Relaxed crystal structures

YMg2Ga4 (C2/c), relaxed in r2SCAN:
{"group": "C2/c", "cell": {"a": 16.4, "b": 5.83, "c": 5.962, "beta": 101.18}, "sites": [["Y", "4e", 0, 0.2325, 0.25], ["Mg", "8f", 0.1958, 0.5194, 0.0861], ["Ga", "8f", 0.0758, 0.2743, 0.7874], ["Ga", "8f", 0.1569, -0.0089, 0.5869]]}

MgV2Ga4 (I4/mmm), relaxed in r2SCAN:
{"group": "I4/mmm", "cell": {"a": 6.473, "c": 5.301}, "sites": [["Mg", "2a", 0, 0, 0], ["V", "4d", 0, 0.5, 0.25], ["Ga", "8h", 0.2972, 0.2972, 0]]}

MgRuGa2 (Cmcm), relaxed in r2SCAN:
{"group": "Cmcm", "cell": {"a": 3.256, "b": 9.857, "c": 8.051}, "sites": [["Mg", "4c", 0, 0.0442, 0.25], ["Ru", "4c", 0, 0.7658, 0.25], ["Ga", "8f", 0, 0.3589, 0.0384]]}

MgAuGa (P-62m), relaxed in r2SCAN:
{"group": "P-62m", "cell": {"a": 7.362, "c": 3.391}, "sites": [["Mg", "3f", 0.3824, 0, 0], ["Au", "1a", 0, 0, 0], ["Au", "2d", "1/3", "2/3", 0.5], ["Ga", "3g", 0.7177, 0, 0.5]]}

LaMgGa3 (I-4m2), relaxed in r2SCAN:
{"group": "I-4m2", "cell": {"a": 4.347, "c": 11.214}, "sites": [["La", "2a", 0, 0, 0], ["Mg", "2c", 0, 0.5, 0.25], ["Ga", "2d", 0, 0.5, 0.75], ["Ga", "4e", 0, 0, 0.3892]]}

NaMgGa4 (Immm), relaxed in r2SCAN:
{"group": "Immm", "cell": {"a": 4.264, "b": 7.065, "c": 7.708}, "sites": [["Na", "2a", 0, 0, 0], ["Mg", "2d", 0.5, 0, 0.5], ["Ga", "8l", 0, 0.2046, 0.3333]]}

MgCuGa (Amm2), relaxed in r2SCAN:
{"group": "Amm2", "cell": {"a": 8.247, "b": 5.149, "c": 8.759}, "sites": [["Mg", "4c", 0.1793, 0, 0], ["Mg", "4c", 0.2957, 0, 0.3305], ["Cu", "4c", 0.2513, 0, 0.669], ["Cu", "4d", 0, 0.2486, 0.2573], ["Ga", "2a", 0, 0, 0.5069], ["Ga", "2b", 0.5, 0, 0.8354], ["Ga", "4e", 0.5, 0.2486, 0.0821]]}

LiMg5Ga3 (P63/mcm), relaxed in r2SCAN:
{"group": "P6_3/mcm", "cell": {"a": 8.141, "c": 6.022}, "sites": [["Li", "2b", 0, 0, 0], ["Mg", "4d", "1/3", "2/3", 0], ["Mg", "6g", 0.3185, 0, 0.25], ["Ga", "6g", 0.654, 0, 0.25]]}

Tm3Mg3ZnGa2 (P-62m), relaxed in r2SCAN:
{"group": "P-62m", "cell": {"a": 7.207, "c": 4.309}, "sites": [["Tm", "3f", 0.4245, 0, 0], ["Mg", "3g", 0.7566, 0, 0.5], ["Zn", "1a", 0, 0, 0], ["Ga", "2d", "1/3", "2/3", 0.5]]}
